Relaxed structures: P42/mnm FeGa3(101) on Pa-3 RuTe2(110)

1 cell of FeGa3(101) on 1 of RuTe2(110), with [010] along [001]; the film is strained by +4.0% and +1.6% in the plane and −1.6% along its normal. The learned potential PET-MAD placed the film on the substrate, for up to three pairs of terminations. DFT then relaxed up to 6 Å on each side of the interface, with the rest of the substrate held and the rest of the film rigid, and the same atoms of each slab alone.

The interface (20 Fe, 60 Ga, 20 Ru and 40 Te atoms), relaxed in r2SCAN+rVV10:
140
Lattice="6.4169 0 0 0 9.0749 0 0 0 60.48" pbc="T T F"
Te 2.891 9.025 7.879
Te 5.699 1.114 8.933
Te 0.91 3.412 8.977
Ru 3.205 2.182 9.15
Ru 3.142 6.891 9.206
Te 4.08 4.56 10.018
Te 0.74 6.814 10.05
Te 2.368 1.148 11.302
Ru 0.025 4.544 11.265
Te 4.03 7.927 11.317
Ru 6.405 9.067 11.261
Te 5.598 2.277 12.36
Te 2.407 4.547 12.385
Ru 3.208 2.269 13.53
Te 5.603 5.655 13.53
Ru 3.208 6.806 13.53
Te 0.814 7.957 13.53
Te 4.022 0 14.647
Te 0.814 2.269 14.681
Ru 0 0 15.799
Te 4.022 3.386 15.799
Ru 0 4.537 15.799
Te 2.395 5.688 15.799
Te 2.395 0 16.95
Te 5.603 6.806 16.916
Te 5.603 1.118 18.067
Ru 3.208 2.269 18.067
Te 0.814 3.42 18.067
Ru 3.208 6.806 18.067
Te 4.022 4.537 19.185
Te 0.814 6.806 19.218
Ru 0 0 20.336
Te 2.395 1.151 20.336
Ru 0 4.537 20.336
Te 4.022 7.924 20.336
Te 5.603 2.269 21.454
Te 2.395 4.537 21.487
Ru 3.208 2.269 22.605
Te 5.603 5.655 22.605
Ru 3.208 6.806 22.605
Te 0.814 7.957 22.605
Te 4.022 0 23.722
Te 0.814 2.269 23.756
Ru 0.008 0.006 24.876
Te 4.024 3.375 24.88
Ru 0.003 4.538 24.879
Te 2.396 5.688 24.865
Te 5.605 6.816 25.949
Te 2.405 0.014 26.017
Ru 3.226 2.259 27.145
Ru 3.235 6.833 27.089
Te 5.64 1.133 27.153
Te 0.816 3.439 27.166
Te 3.961 4.535 28.242
Te 0.864 6.8 28.255
Te 4.22 7.929 29.328
Ru 6.333 4.618 29.38
Ru 0.155 9.072 29.448
Te 2.512 1.094 29.473
Ga 2.204 4.782 30.212
Te 6.08 2.335 30.734
Ga 4.758 5.762 31.073
Ga 0.975 7.488 31.163
Fe 1.609 0.908 31.925
Fe 2.705 5.467 32.332
Ga 3.115 7.919 32.379
Ga 1.718 3.323 32.48
Ga 3.784 1.501 32.663
Ga 0.514 5.847 33.047
Ga 5.945 8.808 33.064
Ga 4.595 4.209 33.218
Fe 5.95 2.169 33.369
Fe 4.829 6.746 33.526
Ga 1.536 1.018 34.432
Ga 2.793 5.701 34.625
Ga 0.532 3.653 34.962
Ga 3.801 8.213 35.03
Ga 4.741 1.758 35.432
Ga 5.969 6.32 35.513
Fe 2.712 0.608 36.513
Fe 1.546 5.148 36.512
Ga 2.725 3.082 36.839
Ga 1.533 7.621 36.837
Ga 0.523 1.292 37.191
Ga 3.731 5.837 37.193
Ga 5.928 4.051 37.552
Ga 4.74 8.585 37.55
Fe 4.756 1.986 37.872
Fe 5.919 6.524 37.874
Ga 2.752 0.802 38.91
Ga 1.505 5.338 38.909
Ga 3.731 3.455 39.387
Ga 0.524 8 39.387
Ga 5.965 1.585 39.868
Ga 4.706 6.121 39.866
Fe 1.546 0.4 40.903
Fe 2.712 4.935 40.904
Ga 1.533 2.873 41.228
Ga 2.725 7.409 41.23
Ga 3.731 1.089 41.584
Ga 0.523 5.619 41.583
Ga 4.74 3.837 41.941
Ga 5.928 8.378 41.943
Fe 5.919 1.776 42.266
Fe 4.756 6.313 42.264
Ga 1.505 0.59 43.301
Ga 2.752 5.129 43.301
Ga 0.524 3.252 43.778
Ga 3.731 7.782 43.779
Ga 4.706 1.373 44.258
Ga 5.965 5.912 44.259
Fe 2.712 0.187 45.295
Fe 1.546 4.726 45.295
Ga 2.725 2.661 45.621
Ga 1.533 7.199 45.62
Ga 0.523 0.871 45.974
Ga 3.731 5.415 45.975
Ga 5.928 3.63 46.335
Ga 4.74 8.164 46.333
Fe 4.756 1.565 46.655
Fe 5.919 6.103 46.657
Ga 2.745 0.409 47.734
Ga 1.565 4.903 47.671
Ga 3.753 2.994 48.223
Ga 0.55 7.57 48.151
Ga 5.913 1.128 48.596
Ga 4.706 5.653 48.658
Fe 2.762 4.492 49.704
Fe 1.496 9.053 49.722
Ga 2.7 6.971 49.951
Ga 0.502 4.945 50.119
Ga 1.585 2.396 50.184
Ga 3.673 0.569 50.614
Fe 5.969 1.142 50.831
Ga 6.158 7.807 50.791
Ga 4.764 3.242 50.878
Fe 4.862 5.753 51.118
Ga 2.686 5.12 52.042
Ga 4.021 7.65 52.371
Ga 0.174 5.502 52.643

The strained slab of P42/mnm FeGa3(101) alone (20 Fe and 60 Ga atoms), relaxed in r2SCAN+rVV10:
80
Lattice="6.4169 0 0 0 9.0749 0 0 0 35.84" pbc="T T F"
Ga 0.896 5.981 6.87
Ga 1.045 8.67 6.973
Ga 4.743 6.062 7.399
Ga 1.635 3.483 8.384
Fe 2.646 5.607 8.454
Fe 1.432 1.116 8.683
Ga 2.879 8.037 8.742
Ga 3.792 1.7 8.91
Ga 5.825 8.865 9.275
Ga 4.654 4.255 9.351
Ga 0.558 6.245 9.406
Fe 6.088 2.192 9.694
Fe 4.764 6.823 9.817
Ga 2.8 5.659 10.848
Ga 1.596 1.1 10.934
Ga 0.573 3.757 11.215
Ga 3.787 8.265 11.34
Ga 4.78 1.816 11.752
Ga 5.939 6.344 11.836
Fe 2.756 0.635 12.847
Fe 1.589 5.175 12.847
Ga 2.769 3.109 13.174
Ga 1.577 7.648 13.172
Ga 0.567 1.319 13.526
Ga 3.775 5.864 13.527
Ga 5.972 4.078 13.887
Ga 4.784 8.612 13.885
Fe 4.8 2.013 14.207
Fe 5.963 6.551 14.209
Ga 2.796 0.829 15.244
Ga 1.549 5.365 15.244
Ga 3.775 3.482 15.722
Ga 0.568 8.027 15.721
Ga 6.009 1.612 16.202
Ga 4.75 6.148 16.201
Fe 1.589 0.427 17.238
Fe 2.756 4.962 17.238
Ga 1.577 2.9 17.563
Ga 2.769 7.436 17.565
Ga 3.775 1.115 17.919
Ga 0.567 5.646 17.917
Ga 4.784 3.864 18.276
Ga 5.972 8.405 18.278
Fe 5.963 1.803 18.6
Fe 4.8 6.34 18.598
Ga 1.549 0.617 19.635
Ga 2.796 5.156 19.636
Ga 0.568 3.279 20.112
Ga 3.775 7.809 20.113
Ga 4.75 1.4 20.592
Ga 6.009 5.939 20.593
Fe 2.756 0.214 21.63
Fe 1.589 4.753 21.629
Ga 2.769 2.688 21.956
Ga 1.577 7.226 21.954
Ga 0.567 0.898 22.309
Ga 3.775 5.442 22.31
Ga 5.972 3.657 22.669
Ga 4.784 8.191 22.667
Fe 4.8 1.592 22.99
Fe 5.963 6.13 22.991
Ga 1.609 4.93 24.006
Ga 2.789 0.436 24.069
Ga 0.593 7.597 24.485
Ga 3.797 3.021 24.557
Ga 5.957 1.155 24.931
Ga 4.75 5.68 24.993
Fe 2.806 4.519 26.038
Fe 1.54 0.005 26.057
Ga 2.743 6.997 26.286
Ga 1.628 2.423 26.518
Ga 0.545 4.972 26.454
Ga 3.717 0.596 26.948
Ga 6.202 7.834 27.126
Fe 6.012 1.169 27.166
Ga 4.808 3.269 27.212
Fe 4.905 5.78 27.453
Ga 2.729 5.147 28.376
Ga 4.065 7.677 28.705
Ga 0.217 5.529 28.977

The interface (20 Fe, 60 Ga, 20 Ru and 40 Te atoms), relaxed in r2SCAN+rVV10:
140
Lattice="6.4169 0 0 0 9.0749 0 0 0 57.6" pbc="T T F"
Te 2.891 9.025 6.583
Te 5.699 1.114 7.638
Te 0.91 3.412 7.681
Ru 3.205 2.182 7.854
Ru 3.142 6.891 7.911
Te 4.08 4.56 8.722
Te 0.74 6.814 8.755
Te 2.368 1.148 10.007
Ru 0.025 4.544 9.97
Te 4.03 7.927 10.021
Ru 6.405 9.067 9.965
Te 5.598 2.277 11.065
Te 2.407 4.547 11.089
Ru 3.208 2.269 12.234
Te 5.603 5.655 12.234
Ru 3.208 6.806 12.234
Te 0.814 7.957 12.234
Te 4.022 0 13.352
Te 0.814 2.269 13.385
Ru 0 0 14.503
Te 4.022 3.386 14.503
Ru 0 4.537 14.503
Te 2.395 5.688 14.503
Te 5.603 6.806 15.621
Te 2.395 0 15.654
Te 5.603 1.118 16.772
Ru 3.208 2.269 16.772
Te 0.814 3.42 16.772
Ru 3.208 6.806 16.772
Te 4.022 4.537 17.889
Te 0.814 6.806 17.923
Ru 0 0 19.04
Te 2.395 1.151 19.04
Ru 0 4.537 19.04
Te 4.022 7.924 19.04
Te 5.603 2.269 20.158
Te 2.395 4.537 20.191
Ru 3.208 2.269 21.309
Te 5.603 5.655 21.309
Ru 3.208 6.806 21.309
Te 0.814 7.957 21.309
Te 4.022 0 22.427
Te 0.814 2.269 22.46
Te 4.021 3.392 23.58
Ru 0.003 4.539 23.57
Te 2.4 5.71 23.601
Ru 6.41 9.064 23.564
Te 5.609 6.796 24.713
Te 2.383 9.061 24.739
Te 5.561 1.096 25.789
Ru 3.188 2.257 25.826
Te 0.802 3.39 25.784
Ru 3.204 6.807 25.908
Te 3.924 4.539 27.016
Te 0.84 6.791 27.047
Ru 6.386 4.527 27.984
Ru 6.354 9.065 28.047
Te 2.392 1.143 28.125
Te 4.091 7.822 28.366
Te 5.402 2.323 29.068
Ga 2.124 3.968 29.066
Ga 6.005 5.852 29.907
Ga 0.731 0.209 30.24
Fe 3.13 2.342 30.63
Fe 4.076 6.965 30.877
Ga 4.046 4.524 31.137
Ga 3.142 9.065 31.333
Ga 1.896 6.271 31.4
Ga 5.243 1.752 31.73
Ga 1.019 3.47 31.747
Ga 6.085 7.991 32.182
Fe 6.163 5.58 32.255
Fe 1.03 1.038 32.353
Ga 2.963 2.199 33.254
Ga 4.078 6.643 33.274
Ga 5.189 4.069 33.75
Ga 2.021 8.602 33.799
Ga 0.994 5.98 34.235
Ga 6.194 1.467 34.297
Fe 4.162 2.597 35.298
Fe 2.995 7.133 35.297
Ga 4.174 0.124 35.624
Ga 2.982 4.66 35.622
Ga 1.973 1.913 35.977
Ga 5.18 6.444 35.978
Ga 6.189 3.695 36.335
Ga 0.96 8.229 36.337
Fe 6.205 1.219 36.657
Fe 0.952 5.756 36.659
Ga 4.201 2.404 37.695
Ga 2.954 6.942 37.694
Ga 1.974 4.281 38.172
Ga 5.18 8.825 38.173
Ga 0.998 1.621 38.653
Ga 6.155 6.159 38.651
Fe 2.995 2.806 39.688
Fe 4.162 7.345 39.689
Ga 2.982 0.333 40.013
Ga 4.174 4.872 40.015
Ga 5.18 2.117 40.369
Ga 1.973 6.662 40.368
Ga 0.96 3.903 40.728
Ga 6.189 8.444 40.726
Fe 6.205 5.967 41.049
Fe 0.952 1.429 41.051
Ga 2.954 2.615 42.086
Ga 4.201 7.152 42.086
Ga 5.18 4.498 42.564
Ga 1.974 9.029 42.563
Ga 6.155 1.833 43.043
Ga 0.998 6.369 43.044
Fe 4.162 3.019 44.08
Fe 2.995 7.554 44.08
Ga 4.174 0.545 44.406
Ga 2.982 5.081 44.405
Ga 1.973 2.335 44.759
Ga 5.18 6.865 44.76
Ga 6.189 4.117 45.118
Ga 0.96 8.651 45.12
Fe 6.205 1.641 45.44
Fe 0.952 6.178 45.442
Ga 4.226 2.782 46.482
Ga 2.931 7.345 46.518
Ga 5.186 0.176 47.004
Ga 1.961 4.71 46.96
Ga 1.029 2.062 47.392
Ga 6.214 6.647 47.441
Fe 3.02 3.213 48.425
Fe 4.143 7.752 48.489
Ga 4.172 5.277 48.585
Ga 2.912 0.667 48.893
Ga 5.212 2.441 49.154
Ga 1.965 7.087 49.402
Ga 1.011 4.319 49.566
Ga 6.29 8.858 49.632
Fe 1.031 1.907 49.721
Fe 6.171 6.297 49.768
Ga 4.307 7.188 50.793
Ga 2.93 2.87 50.876
Ga 5.084 4.472 51.045

The strained slab of P42/mnm FeGa3(101) alone (20 Fe and 60 Ga atoms), relaxed in r2SCAN+rVV10:
80
Lattice="6.4169 0 0 0 9.0749 0 0 0 34.56" pbc="T T F"
Ga 1.855 4.349 6.737
Ga 6.168 5.916 6.796
Ga 1.132 1.557 6.87
Fe 2.975 2.422 7.888
Fe 4.196 6.84 7.87
Ga 4.237 4.422 8.02
Ga 3.078 8.998 8.06
Ga 5.183 1.663 8.223
Ga 1.964 6.35 8.551
Ga 6.093 8.066 8.686
Fe 0.918 0.98 9.141
Ga 0.944 3.437 9.084
Fe 6.187 5.51 9.22
Ga 2.995 2.052 10.201
Ga 4.212 6.626 10.227
Ga 5.096 4.003 10.649
Ga 1.927 8.55 10.645
Ga 6.123 1.416 11.131
Ga 0.974 5.935 11.172
Fe 4.14 2.542 12.199
Fe 2.974 7.078 12.199
Ga 4.153 0.069 12.525
Ga 2.961 4.605 12.524
Ga 1.951 1.859 12.878
Ga 5.159 6.389 12.879
Ga 6.168 3.641 13.237
Ga 0.939 8.175 13.239
Fe 6.184 1.164 13.559
Fe 0.93 5.701 13.561
Ga 4.18 2.349 14.596
Ga 2.933 6.888 14.596
Ga 1.952 4.226 15.073
Ga 5.159 8.77 15.074
Ga 0.976 1.566 15.554
Ga 6.134 6.104 15.553
Fe 2.974 2.751 16.59
Fe 4.14 7.291 16.59
Ga 2.961 0.278 16.915
Ga 4.153 4.817 16.917
Ga 5.159 2.062 17.271
Ga 1.951 6.607 17.269
Ga 0.939 3.848 17.63
Ga 6.168 8.389 17.628
Fe 0.93 1.375 17.952
Fe 6.184 5.913 17.95
Ga 2.933 2.561 18.987
Ga 4.18 7.097 18.987
Ga 5.159 4.443 19.465
Ga 1.952 8.974 19.464
Ga 6.134 1.778 19.944
Ga 0.976 6.314 19.945
Fe 4.14 2.964 20.982
Fe 2.974 7.499 20.981
Ga 4.153 0.49 21.308
Ga 2.961 5.026 21.306
Ga 1.951 2.28 21.661
Ga 5.159 6.81 21.662
Ga 6.168 4.062 22.019
Ga 0.939 8.596 22.021
Fe 6.184 1.586 22.342
Fe 0.93 6.123 22.343
Ga 4.204 2.728 23.384
Ga 2.91 7.29 23.419
Ga 5.165 0.122 23.906
Ga 1.939 4.655 23.861
Ga 1.008 2.008 24.294
Ga 6.192 6.592 24.342
Fe 2.998 3.158 25.326
Fe 4.122 7.697 25.39
Ga 4.151 5.222 25.487
Ga 2.891 0.613 25.794
Ga 5.191 2.386 26.055
Ga 1.944 7.032 26.304
Ga 0.989 4.264 26.468
Ga 6.269 8.803 26.533
Fe 1.01 1.852 26.622
Fe 6.15 6.242 26.669
Ga 4.286 7.133 27.694
Ga 2.909 2.815 27.777
Ga 5.062 4.417 27.947

The interface (20 Fe, 60 Ga, 20 Ru and 40 Te atoms), relaxed in r2SCAN+rVV10:
140
Lattice="6.4169 0 0 0 9.0749 0 0 0 57.6" pbc="T T F"
Te 2.891 9.025 6.616
Te 5.699 1.114 7.671
Te 0.91 3.412 7.714
Ru 3.205 2.182 7.887
Ru 3.142 6.891 7.944
Te 4.08 4.56 8.755
Te 0.74 6.814 8.788
Te 2.368 1.148 10.04
Ru 0.025 4.544 10.002
Ru 6.405 9.067 9.998
Te 4.03 7.927 10.054
Te 5.598 2.277 11.098
Te 2.407 4.547 11.122
Ru 3.208 2.269 12.267
Te 5.603 5.655 12.267
Ru 3.208 6.806 12.267
Te 0.814 7.957 12.267
Te 4.022 0 13.385
Te 0.814 2.269 13.418
Ru 0 0 14.536
Te 4.022 3.386 14.536
Ru 0 4.537 14.536
Te 2.395 5.688 14.536
Te 2.395 0 15.687
Te 5.603 6.806 15.653
Te 5.603 1.118 16.805
Ru 3.208 2.269 16.805
Te 0.814 3.42 16.805
Ru 3.208 6.806 16.805
Te 4.022 4.537 17.922
Te 0.814 6.806 17.956
Ru 0 0 19.073
Te 2.395 1.151 19.073
Ru 0 4.537 19.073
Te 4.022 7.924 19.073
Te 5.603 2.269 20.191
Te 2.395 4.537 20.224
Ru 3.208 2.269 21.342
Te 5.603 5.655 21.342
Ru 3.208 6.806 21.342
Te 0.814 7.957 21.342
Te 4.022 0 22.46
Te 0.814 2.269 22.493
Ru 0.001 0.001 23.629
Te 4.026 3.411 23.582
Ru 6.414 4.559 23.618
Te 2.393 5.699 23.617
Te 2.396 9.04 24.722
Te 5.619 6.806 24.764
Ru 3.213 2.267 25.8
Te 5.622 1.165 25.872
Te 0.742 3.51 25.912
Ru 3.226 6.783 25.898
Te 3.845 4.467 27.089
Te 0.887 6.8 27.219
Te 2.466 1.102 27.898
Te 4.218 7.948 28.036
Ru 0.107 0.074 28.175
Ru 6.204 4.653 28.265
Ga 1.971 4.011 29.113
Te 5.851 2.312 29.498
Ga 3.208 6.238 29.934
Fe 0.824 6.29 29.982
Fe 1.834 1.698 30.124
Ga 1.55 8.462 30.231
Ga 5.309 5.076 30.843
Ga 3.839 0.859 31.134
Ga 5.736 7.715 31.323
Ga 2.878 3.313 31.437
Ga 0.596 1.23 32.077
Ga 1.717 5.779 32.082
Fe 4.992 0.096 33.02
Fe 3.88 4.668 33.003
Ga 5.028 2.591 33.349
Ga 3.821 7.104 33.35
Ga 6.028 5.348 33.73
Ga 2.816 0.758 33.802
Ga 0.584 8.07 34.035
Ga 1.845 3.546 34.062
Fe 0.624 1.487 34.418
Fe 1.818 6.016 34.417
Ga 5.053 0.316 35.444
Ga 3.806 4.852 35.444
Ga 6.032 2.97 35.922
Ga 2.826 7.514 35.921
Ga 1.85 1.099 36.402
Ga 0.591 5.635 36.401
Fe 5.014 4.449 37.438
Fe 3.847 8.989 37.438
Ga 3.834 2.387 37.763
Ga 5.026 6.923 37.765
Ga 6.032 0.603 38.119
Ga 2.825 5.133 38.117
Ga 0.624 3.351 38.476
Ga 1.812 7.892 38.478
Fe 1.804 1.29 38.8
Fe 0.64 5.827 38.798
Ga 3.806 0.104 39.835
Ga 5.053 4.643 39.836
Ga 2.826 2.766 40.312
Ga 6.032 7.296 40.313
Ga 0.591 0.887 40.792
Ga 1.85 5.426 40.794
Fe 3.847 4.241 41.829
Fe 5.014 8.776 41.83
Ga 5.026 2.175 42.156
Ga 3.834 6.714 42.154
Ga 2.825 0.385 42.509
Ga 6.032 4.929 42.51
Ga 1.812 3.144 42.869
Ga 0.624 7.678 42.867
Fe 0.64 1.079 43.19
Fe 1.804 5.617 43.191
Ga 3.806 4.431 44.226
Ga 5.053 8.97 44.227
Ga 6.032 2.548 44.705
Ga 2.826 7.093 44.704
Ga 1.85 0.678 45.185
Ga 0.591 5.214 45.184
Fe 5.025 4.046 46.21
Fe 3.833 8.585 46.224
Ga 3.814 1.982 46.565
Ga 5.069 6.538 46.589
Ga 6.007 0.172 46.903
Ga 2.843 4.72 46.915
Ga 0.64 2.945 47.243
Ga 1.849 7.467 47.254
Fe 1.785 0.877 47.596
Fe 0.671 5.401 47.58
Ga 5.052 4.262 48.551
Ga 3.752 8.821 48.677
Ga 2.619 2.322 49.235
Ga 6.318 6.857 49.231
Ga 0.517 0.423 49.506
Ga 1.86 4.878 49.637
Fe 3.883 3.905 50.476
Fe 5.125 8.441 50.457
Ga 4.043 6.322 50.641
Ga 4.73 1.687 50.741
Ga 6.117 4.287 51.06

The strained slab of P42/mnm FeGa3(101) alone (20 Fe and 60 Ga atoms), relaxed in r2SCAN+rVV10:
80
Lattice="6.4169 0 0 0 9.0749 0 0 0 34.56" pbc="T T F"
Ga 2.89 5.838 6.573
Ga 1.505 8.476 6.843
Ga 0.845 3.811 7.026
Fe 1.935 1.695 7.139
Fe 0.674 6.239 7.118
Ga 5.057 5.285 7.91
Ga 3.756 0.656 8.081
Ga 3.153 3.291 8.315
Ga 5.856 7.788 8.406
Ga 0.548 1.315 8.919
Ga 1.843 5.876 9.062
Fe 5.006 0.173 9.992
Fe 3.891 4.721 9.995
Ga 5.054 2.647 10.343
Ga 3.863 7.17 10.363
Ga 2.81 0.888 10.698
Ga 6.062 5.393 10.705
Ga 1.866 3.601 10.971
Ga 0.635 8.16 11.02
Fe 0.633 1.549 11.365
Fe 1.835 6.082 11.392
Ga 5.063 0.379 12.411
Ga 3.816 4.915 12.411
Ga 6.042 3.033 12.889
Ga 2.835 7.577 12.888
Ga 1.859 1.162 13.369
Ga 0.6 5.698 13.368
Fe 5.023 4.512 14.405
Fe 3.857 9.052 14.405
Ga 3.844 2.45 14.73
Ga 5.036 6.986 14.732
Ga 6.042 0.665 15.086
Ga 2.834 5.196 15.084
Ga 0.634 3.414 15.443
Ga 1.822 7.955 15.445
Fe 1.813 1.353 15.767
Fe 0.65 5.89 15.765
Ga 3.816 0.167 16.802
Ga 5.063 4.706 16.803
Ga 2.835 2.829 17.279
Ga 6.042 7.359 17.28
Ga 0.6 0.95 17.759
Ga 1.859 5.489 17.761
Fe 3.857 4.303 18.796
Fe 5.023 8.839 18.797
Ga 5.036 2.238 19.123
Ga 3.844 6.777 19.121
Ga 2.834 0.448 19.476
Ga 6.042 4.992 19.477
Ga 1.822 3.207 19.836
Ga 0.634 7.741 19.834
Fe 0.65 1.142 20.157
Fe 1.813 5.68 20.158
Ga 3.816 4.494 21.194
Ga 5.063 9.033 21.194
Ga 6.042 2.611 21.672
Ga 2.835 7.156 21.671
Ga 1.859 0.741 22.152
Ga 0.6 5.277 22.151
Fe 5.035 4.109 23.177
Fe 3.842 8.648 23.191
Ga 3.824 2.045 23.532
Ga 5.079 6.601 23.556
Ga 6.016 0.235 23.87
Ga 2.853 4.783 23.882
Ga 0.649 3.008 24.21
Ga 1.859 7.53 24.221
Fe 0.68 5.464 24.547
Fe 1.795 0.94 24.563
Ga 5.062 4.325 25.518
Ga 3.761 8.884 25.644
Ga 2.629 2.385 26.202
Ga 6.328 6.92 26.198
Ga 0.527 0.486 26.473
Ga 1.87 4.941 26.604
Fe 3.892 3.968 27.443
Fe 5.135 8.504 27.424
Ga 4.053 6.385 27.608
Ga 4.74 1.75 27.708
Ga 6.126 4.349 28.027
